Tetragonal Fr2ZnF4 from first principles

The starting structure is a guess, made by putting other elements into another crystal's structure, with its cell estimated from like compounds, by learned potentials and a fit to DFT's volumes.

Method
The geometry is from r2SCAN (our DFT code, 500 eV cutoff) under symmetry constraints. Values from the hybrid HSE06 (our DFT code), PBEsol (our DFT code) and the hybrid HSEsol+SOC (our DFT code) follow a separate relaxation.

Computing times, on virtual CPUs of a shared AMD EPYC server
Method | k-points | One run
r2SCAN (our DFT code) | 6×6×6 | 60 s on 1 CPU
PBEsol (our DFT code) | 6×6×6 | 29 s on 1 CPU
SCAN+rVV10 (VASP) | 6×6×6 | not given
r2SCAN+D4+SOC (our DFT code) | 6×6×6 | 82 s on 1 CPU
HSE06 (our DFT code) | 4×4×4 | 58 s on 2 CPUs
HSEsol+SOC (our DFT code) | 4×4×4 | 6.1 min on 8 CPUs
One run is the wall time to compute the 7-atom cell from scratch, at fixed geometry with those k-points, plus any analysis of its bands, orbitals and charges, which differs between methods. Semilocal runs correct the energies, forces and stresses of HSE06 (our DFT code) and HSEsol+SOC (our DFT code) for a coarse k-mesh, and a single run's time leaves them out.

HSEsol is HSE06's screened hybrid on PBEsol in place of PBE. The HSE06 k-mesh is coarse, which can put its gap about 0.05 eV off.

Structure
data_Fr2ZnF4
_symmetry_space_group_name_H-M 'I4/mmm'
_symmetry_Int_Tables_number 139
_cell_length_a 4.325
_cell_length_b 4.325
_cell_length_c 14.943
_cell_angle_alpha 90
_cell_angle_beta 90
_cell_angle_gamma 90
loop_
_atom_site_label
_atom_site_fract_x
_atom_site_fract_y
_atom_site_fract_z
F1 0 0.5 0
F2 0 0 0.1306
Zn1 0 0 0
Fr1 0 0 0.3528

Properties
Property | Method and value
Band gap (eV) | r2SCAN gives 4.96, HSE06 gives 6.31, PBEsol gives 4.15, HSEsol+SOC gives 6.26
Formation energy (eV/atom) | r2SCAN gives −2.779, HSE06 gives −2.624, PBEsol gives −2.526
Volume per atom (Å³) | r2SCAN gives 19.96, HSE06 gives 20.49, PBEsol gives 19.61, HSEsol+SOC gives 19.33
Mean static permittivity | r2SCAN gives 9.6, PBEsol gives 10.4
Bulk modulus (GPa) | HSE06 gives 25, PBEsol gives 29, HSEsol+SOC gives 31
Harmonic-mean electron mass (m_e) | r2SCAN gives 0.374, HSE06 gives 0.369, PBEsol gives 0.358, HSEsol+SOC gives 0.347

In r2SCAN the gap is indirect; the valence edge is mainly F p and Zn d.

Stability
At 0 K, r2SCAN finds no imaginary vibration at the zone centre.